Relaxed structures: Fm-3m CaF2(111) on Pnma Ca3SiO(110)

6 cells of CaF2(111) on 1 of Ca3SiO(110), with [1-21] along [001]; the film is strained by +0.1% and −0.2% in the plane and +0.1% along its normal. The learned potential PET-MAD placed the film on the substrate, for up to three pairs of terminations. DFT then relaxed up to 6 Å on each side of the interface, with the rest of the substrate held and the rest of the film rigid, and the same atoms of each slab alone.

The interface (90 Ca, 72 F, 18 O and 18 Si atoms), relaxed in r2SCAN+rVV10:
198
Lattice="6.652 0 0 0 11.4833 0 0 0 57.6" pbc="T T F"
Ca 2.933 7.651 7.143
Si 6.509 7.644 7.236
Ca 5.398 10.337 7.159
Ca 5.399 5.028 7.345
O 3.45 5.813 8.4
O 6.632 11.402 8.529
Ca 1.701 1.021 9.294
Ca 1.383 6.289 9.555
Ca 0.448 9.506 9.652
Si 3.445 9.744 9.688
Si 6.556 3.702 9.83
Ca 3.509 3.983 9.848
Ca 4.792 7.083 9.797
Ca 5.17 0.861 9.912
O 3.299 1.93 10.969
O 0.043 7.637 11.084
Ca 1.576 2.887 12.246
Ca 3.07 11.461 12.315
Si 3.321 5.705 12.416
Ca 6.436 5.733 12.396
Ca 1.832 8.356 12.379
Ca 5.192 8.861 12.408
Si 0.027 0.028 12.497
Ca 4.945 2.76 12.508
O 0 3.819 13.736
O 3.326 9.56 13.736
Ca 1.707 4.877 14.963
Ca 4.945 10.67 15.036
Ca 0.218 1.904 15.087
Si 3.329 1.915 15.102
Si 0.003 7.638 15.076
Ca 3.544 7.649 15.091
Ca 1.619 10.366 15.142
Ca 5.033 4.675 15.215
O 3.326 5.734 16.443
O 0 11.476 16.443
Ca 5.033 1.102 17.743
Ca 1.619 6.793 17.67
Ca 1.707 0.798 17.85
Ca 3.108 3.819 17.794
Si 6.649 3.83 17.81
Si 3.323 9.553 17.783
Ca 6.434 9.564 17.799
Ca 4.945 6.591 17.922
O 3.326 1.907 19.15
O 0 7.649 19.15
Ca 4.945 3.017 20.45
Ca 1.707 8.708 20.377
Ca 0.218 5.734 20.501
Si 3.329 5.745 20.517
Si 0.003 11.468 20.49
Ca 3.544 11.479 20.506
Ca 1.619 2.713 20.557
Ca 5.033 8.506 20.629
O 0 3.823 21.857
O 3.326 9.564 21.857
Ca 1.619 10.623 23.085
Si 3.323 1.9 23.197
Ca 6.434 1.911 23.213
Ca 5.033 4.933 23.157
Ca 3.108 7.649 23.208
Si 6.649 7.66 23.224
Ca 1.707 4.628 23.264
Ca 4.945 10.421 23.336
O 3.326 5.738 24.564
O 0 11.479 24.564
Ca 1.773 1.042 25.742
Si 6.64 3.793 25.82
Ca 1.478 6.46 25.904
Ca 4.834 6.931 25.932
Ca 0.195 9.566 25.922
Si 3.332 9.592 25.898
Ca 3.581 3.842 25.966
Ca 5.114 0.947 26.053
O 3.379 1.885 27.326
O 6.608 7.67 27.284
Ca 1.494 2.946 28.355
Ca 3.182 11.294 28.436
Si 0.134 0.071 28.526
Ca 1.871 8.266 28.533
Si 3.217 5.611 28.588
Ca 6.231 5.773 28.653
Ca 5.259 8.974 28.831
Ca 4.99 2.793 28.936
O 0.049 3.899 29.721
O 3.238 9.445 29.864
Ca 1.368 4.961 31.089
Ca 1.405 10.323 31.08
Ca 3.682 7.565 31.247
Si 0.131 7.687 31.403
F 3.145 5.486 32.553
F 0.424 0.146 32.845
F 3.056 9.831 32.83
F 0.39 3.897 32.97
F 3.548 2.025 33.145
Ca 5.788 2.002 33.79
Ca 5.624 9.544 33.84
Ca 5.767 5.903 33.862
F 4.146 7.637 33.914
Ca 2.443 0.199 34.012
Ca 2.489 3.865 34.021
Ca 1.908 7.869 33.999
F 4.695 0.052 34.562
F 4.706 3.977 34.599
F 1.261 2.025 34.733
F 1.36 5.718 34.71
F 1.184 9.92 34.748
F 6.495 7.765 34.945
F 5.688 2.015 36.184
F 2.452 7.809 36.238
F 2.448 0.155 36.286
F 2.444 3.901 36.293
F 5.646 5.8 36.286
F 5.577 9.713 36.281
Ca 4.624 3.927 37.049
Ca 1.265 5.881 37.018
Ca 4.646 7.76 37.039
Ca 1.24 9.677 37.034
Ca 4.611 0.117 37.051
Ca 1.275 2.028 37.068
F 0.174 0.122 37.812
F 3.51 2.028 37.848
F 0.184 3.931 37.813
F 3.472 5.863 37.825
F 0.179 7.771 37.841
F 3.459 9.683 37.845
F 4.607 0.116 39.387
F 1.281 2.03 39.387
F 4.607 3.943 39.387
F 1.281 5.857 39.387
F 4.607 7.771 39.387
F 1.281 9.685 39.387
Ca 0.172 0.116 40.171
Ca 3.498 2.03 40.171
Ca 0.172 3.943 40.171
Ca 3.498 5.857 40.171
Ca 0.172 7.771 40.171
Ca 3.498 9.685 40.171
F 2.39 0.116 40.956
F 5.716 2.03 40.956
F 2.39 3.943 40.956
F 5.716 5.857 40.956
F 2.39 7.771 40.956
F 5.716 9.685 40.956
F 0.172 0.116 42.524
F 3.498 2.03 42.524
F 0.172 3.943 42.524
F 3.498 5.857 42.524
F 0.172 7.771 42.524
F 3.498 9.685 42.524
Ca 2.39 0.116 43.308
Ca 5.716 2.03 43.308
Ca 2.39 3.943 43.308
Ca 5.716 5.857 43.308
Ca 2.39 7.771 43.308
Ca 5.716 9.685 43.308
F 4.607 0.116 44.093
F 1.281 2.03 44.093
F 4.607 3.943 44.093
F 1.281 5.857 44.093
F 4.607 7.771 44.093
F 1.281 9.685 44.093
F 2.394 0.114 45.664
F 5.72 2.028 45.664
F 2.394 3.942 45.664
F 5.72 5.856 45.664
F 2.394 7.77 45.664
F 5.72 9.684 45.664
Ca 4.607 0.115 46.454
Ca 1.281 2.029 46.454
Ca 4.607 3.943 46.454
Ca 1.281 5.857 46.454
Ca 4.607 7.771 46.454
Ca 1.281 9.684 46.454
F 0.175 0.113 47.24
F 3.501 2.027 47.24
F 0.175 3.941 47.24
F 3.501 5.855 47.24
F 0.175 7.769 47.24
F 3.501 9.682 47.24
F 4.618 0.114 48.782
F 1.292 2.028 48.782
F 4.618 3.942 48.782
F 1.292 5.855 48.782
F 4.618 7.769 48.782
F 1.292 9.683 48.782
Ca 0.18 0.112 49.574
Ca 3.506 2.026 49.574
Ca 0.18 3.939 49.574
Ca 3.506 5.853 49.574
Ca 0.18 7.767 49.574
Ca 3.506 9.681 49.574
F 2.4 0.113 50.386
F 5.726 2.027 50.386
F 2.4 3.941 50.386
F 5.726 5.855 50.386
F 2.4 7.769 50.386
F 5.726 9.682 50.386

The strained slab of Fm-3m CaF2(111) alone (36 Ca and 72 F atoms), relaxed in r2SCAN+rVV10:
108
Lattice="6.652 0 0 0 11.4833 0 0 0 30.72" pbc="T T F"
F 0.184 0.116 6.739
F 3.51 2.03 6.739
F 0.184 3.943 6.739
F 3.51 5.858 6.74
F 0.184 7.771 6.74
F 3.51 9.685 6.739
Ca 2.401 0.116 7.536
Ca 5.727 2.03 7.536
Ca 2.401 3.944 7.536
Ca 5.728 5.857 7.536
Ca 2.402 7.772 7.536
Ca 5.728 9.685 7.536
F 4.618 0.115 8.326
F 1.292 2.029 8.326
F 4.618 3.943 8.326
F 1.292 5.856 8.327
F 4.618 7.771 8.326
F 1.292 9.685 8.326
F 2.404 0.115 9.868
F 5.73 2.029 9.868
F 2.404 3.943 9.869
F 5.73 5.857 9.869
F 2.404 7.771 9.868
F 5.73 9.685 9.869
Ca 4.62 0.115 10.658
Ca 1.294 2.029 10.658
Ca 4.62 3.943 10.658
Ca 1.294 5.857 10.658
Ca 4.62 7.771 10.658
Ca 1.295 9.684 10.658
F 0.185 0.115 11.441
F 3.511 2.029 11.442
F 0.185 3.943 11.441
F 3.511 5.857 11.441
F 0.185 7.77 11.442
F 3.511 9.684 11.441
F 4.623 0.114 13.006
F 1.297 2.028 13.006
F 4.623 3.942 13.006
F 1.297 5.856 13.006
F 4.623 7.769 13.006
F 1.297 9.683 13.006
Ca 0.188 0.114 13.791
Ca 3.514 2.028 13.791
Ca 0.188 3.942 13.791
Ca 3.514 5.856 13.791
Ca 0.188 7.769 13.791
Ca 3.514 9.683 13.791
F 2.405 0.114 14.575
F 5.731 2.028 14.575
F 2.405 3.942 14.575
F 5.731 5.856 14.575
F 2.405 7.769 14.575
F 5.731 9.683 14.575
F 0.188 0.114 16.143
F 3.514 2.028 16.143
F 0.188 3.942 16.143
F 3.514 5.856 16.143
F 0.188 7.769 16.143
F 3.514 9.683 16.143
Ca 2.405 0.114 16.928
Ca 5.731 2.028 16.928
Ca 2.405 3.942 16.928
Ca 5.731 5.856 16.928
Ca 2.405 7.769 16.928
Ca 5.731 9.683 16.928
F 4.623 0.114 17.712
F 1.297 2.028 17.712
F 4.623 3.942 17.712
F 1.297 5.856 17.712
F 4.623 7.769 17.712
F 1.297 9.683 17.712
F 2.409 0.112 19.284
F 5.736 2.026 19.284
F 2.409 3.94 19.284
F 5.736 5.854 19.284
F 2.409 7.768 19.284
F 5.736 9.682 19.284
Ca 4.622 0.113 20.074
Ca 1.296 2.027 20.074
Ca 4.622 3.941 20.074
Ca 1.296 5.855 20.074
Ca 4.622 7.769 20.074
Ca 1.296 9.682 20.074
F 0.19 0.111 20.859
F 3.516 2.025 20.859
F 0.19 3.939 20.859
F 3.516 5.853 20.859
F 0.19 7.767 20.859
F 3.516 9.681 20.859
F 4.634 0.112 22.402
F 1.308 2.026 22.402
F 4.634 3.94 22.402
F 1.308 5.853 22.402
F 4.634 7.767 22.402
F 1.308 9.681 22.402
Ca 0.196 0.11 23.193
Ca 3.522 2.024 23.193
Ca 0.196 3.938 23.193
Ca 3.522 5.851 23.193
Ca 0.196 7.765 23.193
Ca 3.522 9.679 23.193
F 2.415 0.111 24.005
F 5.741 2.025 24.005
F 2.415 3.939 24.005
F 5.741 5.853 24.005
F 2.415 7.767 24.005
F 5.741 9.68 24.005

The interface (90 Ca, 72 F, 18 O and 18 Si atoms), relaxed in r2SCAN+rVV10:
198
Lattice="6.652 0 0 0 11.4833 0 0 0 57.6" pbc="T T F"
Ca 6.238 1.861 7.124
Si 3.186 1.901 7.246
Ca 2.053 4.591 7.168
Ca 2.104 10.756 7.371
O 0.124 0.063 8.408
O 3.289 5.671 8.532
Ca 4.994 6.782 9.335
Ca 4.731 0.597 9.638
Ca 3.77 3.776 9.649
Si 0.106 4.017 9.674
Ca 1.466 1.346 9.768
Ca 1.819 6.603 9.906
Si 3.232 9.46 9.864
Ca 0.169 9.737 9.861
O 6.62 7.683 10.988
O 3.323 1.916 11.1
Ca 1.708 3.085 12.329
Ca 6.383 5.743 12.332
Ca 4.926 8.675 12.289
Ca 3.094 0.001 12.407
Si 6.611 0.015 12.439
Ca 4.945 2.76 12.519
Si 3.347 5.743 12.489
Ca 1.626 8.478 12.511
O 0 3.819 13.747
O 3.326 9.56 13.747
Ca 1.707 4.877 14.974
Ca 4.945 10.67 15.047
Ca 0.218 1.904 15.098
Si 3.329 1.915 15.114
Si 0.003 7.638 15.087
Ca 3.544 7.649 15.102
Ca 5.033 4.675 15.226
Ca 1.619 10.366 15.153
O 3.326 5.734 16.454
O 0 11.476 16.454
Ca 1.619 6.793 17.681
Ca 5.033 1.102 17.754
Ca 3.108 3.819 17.805
Si 6.649 3.83 17.821
Si 3.323 9.553 17.794
Ca 6.434 9.564 17.809
Ca 1.707 0.798 17.86
Ca 4.945 6.591 17.933
O 3.326 1.907 19.161
O 0 7.649 19.161
Ca 1.707 8.708 20.388
Ca 4.945 3.017 20.461
Ca 0.218 5.734 20.512
Si 3.329 5.745 20.528
Si 0.003 11.468 20.501
Ca 3.544 11.479 20.517
Ca 1.619 2.713 20.568
Ca 5.033 8.506 20.64
O 0 3.823 21.868
O 3.326 9.564 21.868
Ca 1.619 10.623 23.096
Si 3.323 1.9 23.208
Ca 6.434 1.911 23.224
Ca 5.033 4.933 23.168
Ca 3.108 7.649 23.219
Si 6.649 7.66 23.235
Ca 1.707 4.628 23.275
Ca 4.945 10.421 23.347
O 3.326 5.738 24.575
O 0 11.479 24.575
Ca 5.05 6.822 25.793
Ca 1.549 1.17 25.902
Si 0.015 3.848 25.902
Ca 3.519 3.832 25.938
Si 3.303 9.549 25.856
Ca 4.844 0.743 25.958
Ca 1.736 6.662 26.022
Ca 0.259 9.586 25.973
O 3.285 1.932 27.293
O 0.043 7.632 27.338
Ca 4.836 8.711 28.389
Ca 6.504 5.561 28.452
Si 3.448 5.816 28.525
Ca 5.177 2.542 28.564
Si 6.539 11.371 28.605
Ca 2.894 0.036 28.664
Ca 1.908 3.227 28.824
Ca 1.686 8.529 28.913
O 3.374 9.652 29.738
O 6.551 3.719 29.883
Ca 4.71 4.609 31.092
Ca 4.678 10.726 31.11
Ca 0.345 1.835 31.261
Si 3.442 1.97 31.417
F 6.462 11.237 32.562
F 6.36 4.141 32.853
F 3.715 5.93 32.854
F 3.683 9.676 32.99
F 0.187 7.806 33.162
Ca 2.252 3.845 33.847
Ca 2.428 7.783 33.804
Ca 2.409 0.195 33.873
F 0.78 1.926 33.902
Ca 5.196 2.175 34.01
Ca 5.731 5.984 34.027
Ca 5.784 9.644 34.041
F 1.333 5.838 34.58
F 1.348 9.755 34.621
F 4.657 0.022 34.718
F 4.551 7.808 34.748
F 4.467 4.221 34.758
F 3.124 2.065 34.951
F 5.744 2.113 36.245
F 2.33 7.797 36.199
F 2.287 0.097 36.297
F 2.215 4.012 36.289
F 5.736 5.937 36.3
F 5.733 9.685 36.309
Ca 4.557 0.182 37.028
Ca 1.287 2.059 37.048
Ca 4.529 3.978 37.044
Ca 1.249 5.899 37.06
Ca 4.564 7.811 37.082
Ca 1.264 9.71 37.061
F 0.113 0.166 37.834
F 3.463 5.904 37.825
F 3.474 9.716 37.826
F 3.472 2.072 37.852
F 0.098 3.982 37.856
F 0.148 7.81 37.858
F 4.571 0.158 39.397
F 1.245 2.072 39.397
F 4.571 3.986 39.397
F 1.245 5.9 39.397
F 4.571 7.814 39.397
F 1.245 9.728 39.397
Ca 0.137 0.158 40.182
Ca 3.463 2.072 40.182
Ca 0.137 3.986 40.182
Ca 3.463 5.9 40.182
Ca 0.137 7.814 40.182
Ca 3.463 9.728 40.182
F 2.354 0.158 40.966
F 5.68 2.072 40.966
F 2.354 3.986 40.966
F 5.68 5.9 40.966
F 2.354 7.814 40.966
F 5.68 9.728 40.966
F 0.137 0.158 42.534
F 3.463 2.072 42.534
F 0.137 3.986 42.534
F 3.463 5.9 42.534
F 0.137 7.814 42.534
F 3.463 9.728 42.534
Ca 2.354 0.158 43.319
Ca 5.68 2.072 43.319
Ca 2.354 3.986 43.319
Ca 5.68 5.9 43.319
Ca 2.354 7.814 43.319
Ca 5.68 9.728 43.319
F 4.571 0.158 44.103
F 1.245 2.072 44.103
F 4.571 3.986 44.103
F 1.245 5.9 44.103
F 4.571 7.814 44.103
F 1.245 9.728 44.103
F 2.358 0.157 45.675
F 5.684 2.07 45.675
F 2.358 3.984 45.675
F 5.684 5.898 45.675
F 2.358 7.812 45.675
F 5.684 9.726 45.675
Ca 4.571 0.157 46.465
Ca 1.245 2.071 46.465
Ca 4.571 3.985 46.465
Ca 1.245 5.899 46.465
Ca 4.571 7.813 46.465
Ca 1.245 9.727 46.465
F 0.139 0.155 47.25
F 3.465 2.069 47.25
F 0.139 3.983 47.25
F 3.465 5.897 47.25
F 0.139 7.811 47.25
F 3.465 9.725 47.25
F 4.582 0.156 48.793
F 1.256 2.07 48.793
F 4.582 3.984 48.793
F 1.256 5.898 48.793
F 4.582 7.812 48.793
F 1.256 9.726 48.793
Ca 0.144 0.154 49.584
Ca 3.47 2.068 49.584
Ca 0.144 3.982 49.584
Ca 3.47 5.896 49.584
Ca 0.144 7.81 49.584
Ca 3.47 9.723 49.584
F 2.364 0.155 50.396
F 5.69 2.069 50.396
F 2.364 3.983 50.396
F 5.69 5.897 50.396
F 2.364 7.811 50.396
F 5.69 9.725 50.396

The interface (90 Ca, 72 F, 18 O and 18 Si atoms), relaxed in r2SCAN+rVV10:
198
Lattice="6.652 0 0 0 11.4833 0 0 0 57.6" pbc="T T F"
Si 3.314 1.906 7.125
Ca 2.184 4.585 7.053
Ca 6.296 1.978 7.203
Ca 4.345 10.701 7.359
O 6.353 0.02 8.377
O 3.296 5.637 8.52
Ca 1.757 0.983 9.438
Ca 4.987 6.734 9.376
Ca 3.722 3.723 9.624
Ca 0.248 9.638 9.634
Si 0.124 3.856 9.707
Ca 1.812 6.502 9.911
Si 3.33 9.512 9.872
Ca 5.059 0.787 10.047
O 0.019 7.655 10.959
O 3.331 1.882 11.101
Ca 1.633 2.977 12.231
Ca 5.002 8.704 12.288
Ca 6.41 5.728 12.35
Ca 3.059 11.475 12.436
Ca 4.945 2.76 12.527
Si 3.358 5.72 12.473
Ca 1.677 8.475 12.466
Si 0.006 11.464 12.472
O 0 3.819 13.755
O 3.326 9.56 13.755
Ca 1.707 4.877 14.983
Ca 0.218 1.904 15.106
Si 3.329 1.915 15.122
Si 0.003 7.638 15.095
Ca 3.544 7.649 15.111
Ca 4.945 10.67 15.055
Ca 5.033 4.675 15.234
Ca 1.619 10.366 15.162
O 3.326 5.734 16.462
O 0 11.476 16.462
Ca 1.619 6.793 17.69
Ca 5.033 1.102 17.762
Ca 3.108 3.819 17.813
Si 6.649 3.83 17.829
Si 3.323 9.553 17.802
Ca 6.434 9.564 17.818
Ca 1.707 0.798 17.869
Ca 4.945 6.591 17.941
O 3.326 1.907 19.169
O 0 7.649 19.169
Ca 1.707 8.708 20.397
Ca 4.945 3.017 20.469
Ca 0.218 5.734 20.52
Si 3.329 5.745 20.536
Si 0.003 11.468 20.509
Ca 3.544 11.479 20.525
Ca 1.619 2.713 20.576
Ca 5.033 8.506 20.648
O 0 3.823 21.876
O 3.326 9.564 21.876
Ca 1.619 10.623 23.104
Si 3.323 1.9 23.216
Ca 6.434 1.911 23.232
Ca 5.033 4.933 23.176
Ca 3.108 7.649 23.227
Si 6.649 7.66 23.243
Ca 1.707 4.628 23.283
Ca 4.945 10.421 23.356
O 3.326 5.738 24.583
O 0 11.479 24.583
Ca 1.781 1.007 25.738
Ca 4.992 6.836 25.829
Ca 3.568 3.829 25.941
Si 6.638 3.845 25.872
Si 3.295 9.58 25.867
Ca 1.663 6.614 26.025
Ca 0.235 9.575 25.968
Ca 5.057 0.863 26.142
O 3.321 1.922 27.29
O 6.644 7.645 27.362
Ca 1.514 2.935 28.301
Ca 4.838 8.789 28.39
Si 3.301 5.776 28.491
Ca 6.405 5.624 28.594
Ca 2.932 0.072 28.744
Si 6.531 11.468 28.683
Ca 1.688 8.568 28.887
Ca 4.876 2.816 28.993
O 3.377 9.655 29.756
O 0.226 3.781 29.874
Ca 2.192 4.744 31.014
Ca 4.628 10.654 31.228
Ca 0.338 2.055 31.365
Si 3.403 1.897 31.528
F 0.533 4.227 32.654
F 6.259 11.033 32.914
F 3.171 5.595 32.979
F 3.515 9.351 33.001
F 0.051 7.448 33.165
F 0.613 1.818 33.919
Ca 5.641 5.537 33.855
Ca 2.102 11.38 33.93
Ca 2.236 7.486 33.967
Ca 5.038 1.552 34.094
Ca 2.257 3.595 34.073
Ca 5.563 9.22 34.118
F 4.563 3.742 34.709
F 4.417 7.347 34.745
F 1.143 9.411 34.702
F 1.126 5.572 34.824
F 4.34 11.017 34.848
F 2.968 1.684 35.059
F 5.613 1.662 36.322
F 5.55 5.54 36.331
F 2.216 7.484 36.317
F 2.159 3.672 36.406
F 5.571 9.282 36.381
F 2.07 11.23 36.382
Ca 4.434 3.604 37.096
Ca 1.082 5.549 37.142
Ca 4.423 7.404 37.145
Ca 4.382 11.265 37.136
Ca 1.15 1.7 37.155
Ca 1.098 9.35 37.16
F 3.337 1.697 37.935
F 6.622 3.601 37.92
F 3.321 5.528 37.914
F 6.646 7.431 37.94
F 3.323 9.348 37.917
F 6.599 11.265 37.939
F 1.1 1.696 39.484
F 4.426 3.61 39.484
F 1.1 5.524 39.484
F 4.426 7.438 39.484
F 1.1 9.352 39.484
F 4.426 11.266 39.484
Ca 3.317 1.696 40.268
Ca 6.643 3.61 40.268
Ca 3.317 5.524 40.268
Ca 6.643 7.438 40.268
Ca 3.317 9.352 40.268
Ca 6.643 11.266 40.268
F 5.534 1.696 41.052
F 2.208 3.61 41.052
F 5.534 5.524 41.052
F 2.208 7.438 41.052
F 5.534 9.352 41.052
F 2.208 11.266 41.052
F 3.317 1.696 42.621
F 6.643 3.61 42.621
F 3.317 5.524 42.621
F 6.643 7.438 42.621
F 3.317 9.352 42.621
F 6.643 11.266 42.621
Ca 5.534 1.696 43.405
Ca 2.208 3.61 43.405
Ca 5.534 5.524 43.405
Ca 2.208 7.438 43.405
Ca 5.534 9.352 43.405
Ca 2.208 11.266 43.405
F 1.1 1.696 44.189
F 4.426 3.61 44.189
F 1.1 5.524 44.189
F 4.426 7.438 44.189
F 1.1 9.352 44.189
F 4.426 11.266 44.189
F 5.539 1.695 45.761
F 2.213 3.609 45.761
F 5.539 5.522 45.761
F 2.213 7.436 45.761
F 5.539 9.35 45.761
F 2.213 11.264 45.761
Ca 1.099 1.696 46.551
Ca 4.426 3.61 46.551
Ca 1.099 5.523 46.551
Ca 4.426 7.437 46.551
Ca 1.099 9.351 46.551
Ca 4.426 11.265 46.551
F 3.319 1.694 47.337
F 6.645 3.607 47.337
F 3.319 5.521 47.337
F 6.645 7.435 47.337
F 3.319 9.349 47.337
F 6.645 11.263 47.337
F 1.111 1.694 48.879
F 4.437 3.608 48.879
F 1.111 5.522 48.879
F 4.437 7.436 48.879
F 1.111 9.35 48.879
F 4.437 11.264 48.879
Ca 3.325 1.692 49.671
Ca 6.651 3.606 49.671
Ca 3.325 5.52 49.671
Ca 6.651 7.434 49.671
Ca 3.325 9.348 49.671
Ca 6.651 11.262 49.671
F 5.544 1.694 50.482
F 2.218 3.607 50.482
F 5.544 5.521 50.482
F 2.218 7.435 50.482
F 5.544 9.349 50.482
F 2.218 11.263 50.482
